Relaxed structures: Cmcm NaAlF4(010) on R-3 MgTiO3(10-14)

2 cells of NaAlF4(010) on 1 of MgTiO3(10-14), with [001] along [1-210]; the film is strained by +2.9% and −3.3% in the plane and +0.2% along its normal. The learned potential PET-MAD placed the film on the substrate, for up to three pairs of terminations. DFT then relaxed up to 6 Å on each side of the interface, with the rest of the substrate held and the rest of the film rigid, and the same atoms of each slab alone.

The interface (12 Al, 48 F, 14 Mg, 12 Na, 42 O and 14 Ti atoms), relaxed in r2SCAN+rVV10:
142
Lattice="5.0446 0 0 0 7.4233 0 0 0 53.76" pbc="T T F"
O 1.511 0.132 6.829
O 4.233 1.174 7.478
O 0.624 4.9 7.503
Ti 0.158 6.671 7.805
Mg 0.089 2.909 7.947
Ti 2.603 0.723 8.126
Mg 2.415 4.56 8.39
O 3.389 6.304 8.443
O 1.931 2.525 8.501
O 1.003 7.198 9.327
O 4.057 3.638 9.47
O 3.237 0.958 10.203
O 1.683 4.57 10.273
Ti 2.542 2.631 10.512
Mg 2.542 6.423 10.519
Mg 0.012 0.454 10.964
Ti 0.001 4.191 10.966
O 0.852 2.289 11.23
O 4.348 5.884 11.29
O 3.515 3.225 12.002
O 1.538 7.025 12.184
O 4.203 0.549 12.932
O 0.697 4.377 12.919
Mg 0 2.377 13.234
Ti 0 6.082 13.243
Ti 2.522 0.181 13.664
Mg 2.522 3.886 13.673
O 1.826 1.886 13.988
O 3.364 5.715 13.975
O 0.984 6.661 14.723
O 4.061 3.03 14.892
O 3.219 0.382 15.627
O 1.681 3.977 15.64
Mg 2.522 5.805 15.942
Ti 2.522 2.087 15.951
Ti 0 3.61 16.372
Mg 0 7.314 16.381
O 0.842 1.719 16.683
O 4.348 5.314 16.696
O 3.506 2.666 17.431
O 1.538 6.458 17.6
O 0.697 3.81 18.335
O 4.203 7.405 18.348
Mg 0 1.81 18.65
Ti 0 5.515 18.659
Mg 2.522 3.319 19.089
Ti 2.522 7.038 19.08
O 1.826 1.319 19.404
O 3.364 5.147 19.391
O 0.989 6.084 20.125
O 4.047 2.46 20.337
O 3.22 7.239 21.039
O 1.669 3.409 21.088
Ti 2.531 1.507 21.38
Mg 2.515 5.242 21.364
Ti 0 3.051 21.808
Mg 5.034 6.707 21.768
O 0.82 1.126 22.036
O 4.343 4.746 22.096
O 3.47 2.062 22.894
O 1.527 5.953 22.987
O 0.6 3.16 23.79
Mg 0.073 1.136 23.906
O 4.147 6.816 23.862
Ti 4.923 4.954 24.103
Mg 2.412 2.775 24.523
Ti 2.364 6.422 24.541
O 3.315 4.536 24.788
O 1.806 0.768 24.856
O 0.988 5.437 25.415
F 2.659 2.833 26.919
F 2.822 6.539 26.933
Na 1.47 0.944 27.099
F 0.094 2.694 27.263
Na 1.312 4.694 27.425
F 0.225 6.712 27.553
Al 3.763 2.815 28.308
F 3.822 4.675 28.358
Al 3.785 6.562 28.384
F 3.547 0.988 28.487
F 2.344 2.939 29.5
F 2.295 6.429 29.486
F 4.874 2.801 29.745
F 4.769 6.547 29.882
F 1.28 0.967 30.841
Al 1.204 2.826 30.925
F 1.189 4.676 30.908
Al 1.196 6.53 30.934
F 2.446 2.822 32.198
F 5.03 2.822 32.196
F 2.446 6.534 32.198
F 5.03 6.534 32.196
Na 3.739 0.966 32.538
Na 3.739 4.678 32.538
Na 1.216 2.821 34.165
Na 1.216 6.533 34.165
F 2.506 0.966 34.509
F 4.968 0.963 34.507
F 2.506 4.678 34.509
F 4.968 4.675 34.507
Al 3.738 0.965 35.767
F 3.738 2.821 35.817
Al 3.738 4.676 35.767
F 3.738 6.533 35.817
F 5.002 0.966 37.05
F 5.002 4.677 37.05
F 2.48 0.965 37.056
F 2.48 4.676 37.056
Al 1.216 0.965 38.336
F 1.217 2.822 38.288
Al 1.216 4.677 38.336
F 1.217 6.534 38.288
F 2.446 0.966 39.597
F 5.03 0.966 39.596
F 2.446 4.678 39.597
F 5.03 4.678 39.596
Na 3.739 2.822 39.937
Na 3.739 6.534 39.937
Na 1.216 0.965 41.565
Na 1.216 4.677 41.565
F 2.506 2.822 41.909
F 4.968 2.819 41.907
F 2.506 6.534 41.909
F 4.968 6.531 41.907
F 3.737 0.965 43.214
Al 3.739 2.821 43.165
F 3.737 4.677 43.214
Al 3.739 6.532 43.165
F 2.478 2.82 44.458
F 5.006 2.821 44.451
F 2.478 6.532 44.458
F 5.006 6.532 44.451
F 1.213 0.964 45.699
F 1.213 4.676 45.699
Al 1.216 2.82 45.771
Al 1.216 6.531 45.771
Na 3.736 0.965 46.984
F 2.466 2.821 46.984
F 5.003 2.82 46.978
Na 3.736 4.677 46.984
F 2.466 6.532 46.984
F 5.003 6.532 46.978

The strained slab of Cmcm NaAlF4(010) alone (12 Al, 48 F and 12 Na atoms), relaxed in r2SCAN+rVV10:
72
Lattice="5.0446 0 0 0 7.4233 0 0 0 33.6" pbc="T T F"
Na 1.357 0.958 6.863
F 4.975 2.668 6.888
F 2.479 2.958 6.883
Na 1.052 4.669 6.876
F 2.478 6.379 6.884
F 4.975 6.67 6.893
Al 3.723 2.812 8.093
Al 3.723 6.524 8.095
F 3.481 0.957 8.161
F 3.962 4.669 8.163
F 4.974 2.687 9.409
F 2.466 2.941 9.406
F 2.466 6.401 9.407
F 4.973 6.653 9.41
F 1.298 0.96 10.64
F 1.1 4.671 10.637
Al 1.2 2.815 10.691
Al 1.2 6.527 10.691
F 5.013 2.815 11.949
F 5.013 6.526 11.949
F 2.429 2.815 11.95
F 2.429 6.526 11.95
Na 3.722 0.959 12.29
Na 3.722 4.67 12.29
Na 1.199 2.814 13.918
Na 1.199 6.526 13.918
F 2.489 0.959 14.262
F 4.951 0.956 14.259
F 2.489 4.671 14.262
F 4.951 4.668 14.259
Al 3.722 0.957 15.52
Al 3.722 4.669 15.52
F 3.721 2.814 15.569
F 3.721 6.526 15.569
F 2.463 0.957 16.808
F 4.985 0.958 16.802
F 2.463 4.669 16.808
F 4.985 4.67 16.802
F 1.2 2.814 18.041
F 1.2 6.526 18.041
Al 1.199 0.958 18.089
Al 1.199 4.669 18.089
F 5.013 0.959 19.348
F 5.013 4.67 19.348
F 2.429 0.959 19.35
F 2.429 4.67 19.35
Na 3.722 2.815 19.69
Na 3.722 6.526 19.69
Na 1.199 0.958 21.318
Na 1.199 4.67 21.318
F 2.489 2.815 21.662
F 4.951 2.812 21.659
F 2.489 6.527 21.662
F 4.951 6.523 21.659
Al 3.722 2.813 22.918
Al 3.722 6.525 22.918
F 3.72 0.958 22.967
F 3.72 4.67 22.967
F 2.462 2.813 24.211
F 4.989 2.813 24.203
F 2.462 6.525 24.211
F 4.989 6.525 24.203
F 1.196 0.957 25.451
Al 1.199 2.812 25.523
F 1.196 4.669 25.451
Al 1.199 6.524 25.523
Na 3.719 0.958 26.737
F 2.449 2.813 26.736
F 4.987 2.813 26.73
Na 3.719 4.67 26.737
F 2.449 6.525 26.736
F 4.987 6.525 26.73
